Relaxed point defects in HfZr3O8 (P1)

Each is one defect in a periodic cell, named by the atoms that it adds and removes. Nearby atoms may have rearranged, and its site needn't be the most stable one. Unless it was free, the lattice is the bulk crystal's, which may come from another functional.

Mo in place of one Hf atom (Hf7MoO64Zr24, charge -3, atomic moments summing to 1 μB), loosely relaxed in r2SCAN:
96
Lattice="0.0025 0.0176 10.5525 -10.1232 0.0099 5.2756 -0.0261 -10.1681 5.2788" pbc="T T T"
O -1.153 -1.421 1.746
Zr -2.326 -0.023 2.632
Zr -0.017 -2.569 2.988
O -4.016 -0.721 3.556
O -1.392 -3.827 4.033
O -1.427 -6.337 4.207
O -1.35 -1.28 4.315
O -6.344 -1.224 4.284
O -4.059 -3.283 4.758
Hf -5.035 0.004 5.304
Hf -0.004 -0.023 5.302
Zr -7.552 -2.439 5.533
Zr -2.335 -7.686 5.618
Zr -2.366 -2.567 5.615
O -3.414 -5.791 6.148
O -8.417 -0.655 6.156
O -3.369 -0.731 6.193
O -6.087 -3.784 6.611
O -0.969 -8.954 6.652
O -1.011 -3.875 6.651
O -1.001 -6.38 6.835
O -6.049 -6.317 6.838
O -0.955 -1.311 6.897
O -6.04 -1.249 6.882
O -3.351 -8.308 7.4
O -3.363 -3.264 7.408
O -8.412 -3.18 7.383
Zr -2.397 -5.136 7.893
Zr -7.446 -5.046 7.875
Zr -7.441 -0.009 7.896
Zr -2.309 -0.042 7.966
Zr -0.027 -7.7 8.206
Zr -5.085 -7.617 8.23
Zr -0.044 -2.655 8.295
Zr -5.073 -2.525 8.25
O -9.192 -5.626 8.737
O -4.097 -5.782 8.806
O -9.132 -0.704 8.83
O -4.055 -0.72 8.836
O -1.376 -8.939 9.321
O -6.4 -8.839 9.347
O -1.419 -3.884 9.334
O -6.439 -3.789 9.291
O -1.412 -6.412 9.468
O -6.456 -6.308 9.49
O -1.314 -1.291 9.493
O -6.442 -1.248 9.527
O -4.064 -8.367 10.019
O -4.076 -3.264 10.047
O -9.154 -3.234 10.074
O -9.294 -7.847 10.188
Hf -0.052 -5.172 10.549
Hf -10.125 -5.11 10.526
Hf -5.09 -5.053 10.547
Hf -5.099 0.009 10.585
Zr -2.38 -7.663 10.893
Zr -7.427 -7.603 10.891
Zr -7.446 -2.502 10.935
Zr -2.333 -2.501 10.897
O -3.422 -5.819 11.42
O -8.416 -5.701 11.423
O -3.409 -0.694 11.439
O -8.462 -0.647 11.508
O -1.014 -8.946 11.936
O -0.992 -3.871 11.923
O -6.073 -3.808 11.915
O -6.027 -8.907 11.963
O -1.03 -6.39 12.095
O -6.067 -6.346 12.129
O -6.055 -1.251 12.141
O -8.375 -8.29 12.705
O -3.368 -8.341 12.679
O -8.443 -3.283 12.662
O -3.391 -3.28 12.661
Zr -7.458 -5.079 13.201
Zr -2.386 -5.095 13.178
Zr -5.066 -7.633 13.541
Zr -5.074 -2.485 13.506
O -9.167 -5.839 14.054
O -4.099 -5.781 14.072
O -8.9 -1.165 14.224
O -6.422 -3.772 14.534
O -6.445 -8.893 14.599
O -1.457 -8.865 14.606
O -6.447 -6.32 14.789
O -9.151 -8.36 15.33
O -4.092 -8.35 15.322
O -9.137 -3.45 15.32
Hf -5.094 -5.034 15.821
Zr -7.431 -7.612 16.158
O -8.459 -5.783 16.686
O -6.047 -8.866 17.231
O -8.34 -8.136 17.983
Zr -7.632 -10.025 18.638
Zr -10.128 -7.62 18.841
Mo -9.847 -9.864 20.629

Mo in place of one Hf atom (Hf7MoO64Zr24, charge -1, atomic moments summing to 2.8 μB), loosely relaxed in r2SCAN:
96
Lattice="0.0025 0.0176 10.5525 -10.1232 0.0099 5.2756 -0.0261 -10.1681 5.2788" pbc="T T T"
O -1.129 -1.373 1.715
Zr -2.352 -0.019 2.65
Zr -0.016 -2.549 2.973
O -4.052 -0.736 3.549
O -1.376 -3.82 4.036
O -1.378 -6.344 4.233
O -6.407 -1.265 4.229
O -1.351 -1.264 4.294
O -4.058 -3.288 4.76
Hf -5.075 -5.08 5.28
Hf -5.059 -0.007 5.282
Zr -2.359 -7.653 5.616
Zr -7.459 -2.509 5.605
Zr -2.359 -2.55 5.616
O -3.391 -5.793 6.162
O -8.429 -0.7 6.15
O -3.382 -0.713 6.175
O -6.05 -3.807 6.649
O -0.993 -8.928 6.667
O -0.978 -3.827 6.664
O -0.988 -6.357 6.851
O -6.058 -6.342 6.861
O -6.044 -1.254 6.853
O -0.971 -1.265 6.867
O -3.355 -8.311 7.401
O -8.405 -3.23 7.4
O -3.344 -3.247 7.405
Zr -7.431 -5.072 7.91
Zr -2.367 -5.098 7.917
Zr -7.446 -0.002 7.894
Zr -2.345 -0.019 7.936
Zr -5.071 -7.621 8.25
Zr -5.057 -2.533 8.25
Zr -0.009 -2.54 8.277
O -4.067 -5.794 8.814
O -9.147 -5.743 8.787
O -9.132 -0.702 8.811
O -4.072 -0.698 8.805
O -6.442 -8.895 9.319
O -1.375 -8.913 9.319
O -6.42 -3.808 9.3
O -1.36 -3.837 9.318
O -1.376 -6.367 9.502
O -6.42 -6.328 9.517
O -6.427 -1.261 9.505
O -1.39 -1.283 9.488
O -4.073 -8.379 10.025
O -9.128 -8.179 10.047
O -9.132 -3.269 10.048
O -4.061 -3.265 10.034
Hf -10.133 -5.079 10.549
Hf -0.022 -5.101 10.545
Hf -5.069 0.008 10.544
Hf -5.059 -5.053 10.556
Hf -10.119 0.003 10.565
Zr -7.394 -7.593 10.909
Zr -2.379 -7.641 10.888
Zr -7.433 -2.536 10.881
Zr -2.333 -2.509 10.897
O -3.396 -5.808 11.432
O -8.435 -5.743 11.432
O -8.421 -0.689 11.422
O -3.407 -0.695 11.438
O -6.029 -8.893 11.944
O -0.99 -8.908 11.94
O -6.051 -3.805 11.925
O -0.972 -3.841 11.93
O -1.001 -6.352 12.12
O -6.052 -6.328 12.149
O -6.037 -1.254 12.127
O -8.394 -8.297 12.682
O -3.351 -8.32 12.679
O -3.372 -3.283 12.664
O -8.404 -3.216 12.684
Zr -7.442 -5.066 13.206
Zr -2.374 -5.087 13.194
Zr -7.392 0.001 13.191
Zr -10.139 -7.65 13.51
Zr -5.066 -7.626 13.539
Zr -5.051 -2.539 13.521
O -9.078 -0.727 14.05
O -9.135 -5.803 14.08
O -4.072 -5.791 14.093
O -6.444 -8.891 14.589
O -1.394 -8.854 14.57
O -6.411 -3.802 14.575
O -6.431 -6.334 14.801
O -9.138 -8.355 15.31
O -4.074 -8.357 15.312
O -9.112 -3.309 15.302
Zr -7.437 -7.618 16.158
O -8.459 -5.793 16.712
O -6.044 -8.884 17.215
O -8.416 -8.32 17.954
Zr -10.125 -7.583 18.787
Mo -10.059 -9.969 20.945

V in place of one Hf atom (Hf7O64VZr24, charge -3), loosely relaxed in r2SCAN:
96
Lattice="0.0025 0.0176 10.5525 -10.1232 0.0099 5.2756 -0.0261 -10.1681 5.2788" pbc="T T T"
O -1.075 -1.348 1.647
Zr -2.314 -0.013 2.618
Zr -0.009 -2.532 2.952
O -4.013 -0.718 3.555
O -1.352 -3.815 4.019
O -1.36 -6.328 4.248
O -6.345 -1.257 4.253
O -1.339 -1.272 4.269
O -4.032 -3.283 4.757
Hf -5.081 -5.057 5.281
Zr -2.336 -7.665 5.642
Zr -2.349 -2.532 5.622
Zr -7.512 -2.434 5.588
O -8.48 -0.681 6.149
O -3.4 -5.781 6.171
O -3.358 -0.708 6.183
O -6.057 -3.772 6.63
O -0.934 -8.914 6.708
O -0.984 -3.822 6.651
O -6.052 -6.325 6.865
O -0.989 -6.338 6.857
O -0.938 -1.271 6.855
O -6.027 -1.215 6.851
O -3.361 -8.341 7.4
O -8.423 -3.251 7.389
O -3.345 -3.24 7.404
Zr -7.441 -5.075 7.908
Zr -2.368 -5.082 7.914
Zr -2.283 -0.002 7.972
Zr -0.028 -7.671 8.234
Zr -5.063 -2.51 8.246
Zr -5.071 -7.623 8.255
O -9.098 -5.825 8.833
O -4.059 -5.793 8.814
O -9.132 -0.703 8.821
O -4.06 -0.699 8.817
O -6.419 -8.897 9.308
O -6.412 -3.807 9.291
O -1.355 -3.823 9.324
O -1.39 -8.92 9.352
O -1.382 -6.367 9.504
O -6.414 -6.33 9.518
O -6.416 -1.259 9.512
O -1.379 -1.248 9.471
O -9.083 -8.433 10.008
O -4.065 -8.351 10.031
O -9.108 -3.287 10.019
O -4.048 -3.273 10.028
Hf -10.128 -5.069 10.545
Hf -5.06 -10.151 10.575
Hf -5.066 -5.064 10.557
Hf -0.012 -5.129 10.553
Hf -10.11 -0.002 10.572
Zr -7.468 -7.606 10.884
Zr -2.367 -7.639 10.912
Zr -7.42 -2.53 10.883
Zr -2.323 -2.507 10.874
O -8.44 -5.757 11.434
O -3.384 -5.791 11.431
O -8.423 -0.708 11.428
O -3.411 -0.708 11.441
O -6.033 -8.86 11.935
O -6.023 -3.783 11.913
O -0.964 -3.842 11.92
O -0.99 -8.917 11.964
O -0.989 -6.371 12.139
O -6.044 -1.243 12.146
O -6.04 -6.302 12.154
O -8.385 -8.283 12.692
O -3.368 -8.311 12.674
O -8.407 -3.258 12.65
O -3.339 -3.263 12.662
Zr -7.488 -10.149 13.138
Zr -7.435 -5.067 13.211
Zr -2.352 -5.097 13.196
Zr -7.409 0.002 13.231
Zr -5.074 -7.617 13.542
Zr -5.026 -2.515 13.518
Zr -10.093 -2.519 13.578
O -9.13 -5.827 14.082
O -4.061 -5.776 14.094
O -8.985 -0.874 14.109
O -6.383 -3.787 14.543
O -6.451 -8.889 14.592
O -1.519 -8.806 14.657
O -6.43 -6.322 14.811
O -9.143 -8.366 15.314
O -4.109 -8.329 15.332
O -9.077 -3.395 15.294
Hf -5.088 -10.139 15.816
Zr -7.438 -7.633 16.171
O -8.457 -5.815 16.723
O -6.034 -8.873 17.219
O -8.418 -8.355 17.931
Zr -10.132 -7.686 18.877
V -10.138 -10.043 20.938

V in place of one Hf atom (Hf7O64VZr24, charge -2, atomic moments summing to 2.7 μB), loosely relaxed in r2SCAN:
96
Lattice="0.0025 0.0176 10.5525 -10.1232 0.0099 5.2756 -0.0261 -10.1681 5.2788" pbc="T T T"
O -1.139 -1.385 1.721
Zr -2.339 -0.014 2.639
Zr -0.016 -2.543 2.968
O -4.04 -0.733 3.552
O -1.373 -3.817 4.028
O -1.377 -6.338 4.237
O -6.388 -1.26 4.243
O -1.347 -1.265 4.297
O -4.051 -3.287 4.761
Hf -5.075 -5.074 5.279
Hf -5.048 -0.001 5.287
Zr -2.33 -7.681 5.615
Zr -7.482 -2.472 5.609
Zr -2.356 -2.543 5.619
O -3.393 -5.794 6.16
O -8.423 -0.71 6.167
O -3.373 -0.711 6.179
O -6.054 -3.799 6.643
O -0.991 -8.928 6.689
O -0.985 -3.826 6.658
O -0.985 -6.356 6.846
O -6.059 -6.34 6.859
O -0.966 -1.266 6.867
O -6.027 -1.249 6.861
O -3.364 -8.315 7.397
O -8.407 -3.235 7.404
O -3.346 -3.248 7.405
Zr -7.434 -5.069 7.905
Zr -2.367 -5.1 7.909
Zr -7.457 -0.004 7.873
Zr -2.324 -0.018 7.963
Zr -0.028 -7.676 8.223
Zr -5.073 -7.622 8.246
Zr -5.059 -2.529 8.252
O -4.071 -5.789 8.81
O -9.148 -5.731 8.783
O -9.135 -0.701 8.816
O -4.074 -0.696 8.807
O -6.435 -8.895 9.311
O -1.384 -8.918 9.335
O -6.421 -3.807 9.299
O -1.357 -3.844 9.316
O -1.382 -6.376 9.496
O -6.424 -6.328 9.514
O -6.427 -1.26 9.509
O -1.408 -1.289 9.473
O -4.073 -8.369 10.025
O -9.121 -8.167 10.03
O -9.132 -3.265 10.048
O -4.058 -3.267 10.034
Hf -10.132 -5.073 10.547
Hf -0.023 -5.114 10.54
Hf -5.072 0.014 10.543
Hf -5.063 -5.057 10.556
Hf -10.119 0.002 10.571
Zr -7.422 -7.598 10.897
Zr -2.374 -7.647 10.898
Zr -7.434 -2.531 10.887
Zr -2.322 -2.499 10.885
O -3.395 -5.808 11.428
O -8.434 -5.735 11.428
O -8.422 -0.691 11.417
O -3.415 -0.695 11.44
O -6.036 -8.891 11.937
O -6.05 -3.799 11.918
O -0.971 -3.847 11.923
O -0.99 -8.914 11.95
O -1.002 -6.36 12.122
O -6.05 -6.321 12.15
O -6.045 -1.25 12.139
O -8.391 -8.289 12.688
O -3.361 -8.321 12.675
O -3.373 -3.286 12.662
O -8.408 -3.223 12.679
Zr -7.444 -5.064 13.209
Zr -2.371 -5.088 13.19
Zr -7.416 -0.002 13.211
Zr -5.069 -7.624 13.537
Zr -5.047 -2.531 13.52
Zr -10.123 -2.509 13.573
O -9.136 -5.812 14.075
O -4.071 -5.788 14.091
O -9.063 -0.756 14.058
O -6.445 -8.888 14.586
O -1.401 -8.852 14.577
O -6.401 -3.799 14.561
O -6.432 -6.33 14.803
O -9.145 -8.359 15.307
O -4.073 -8.356 15.31
O -9.106 -3.331 15.305
Zr -7.442 -7.625 16.156
O -8.461 -5.8 16.711
O -6.045 -8.878 17.209
O -8.416 -8.327 17.943
Zr -10.123 -7.605 18.822
V -10.05 -9.959 20.926
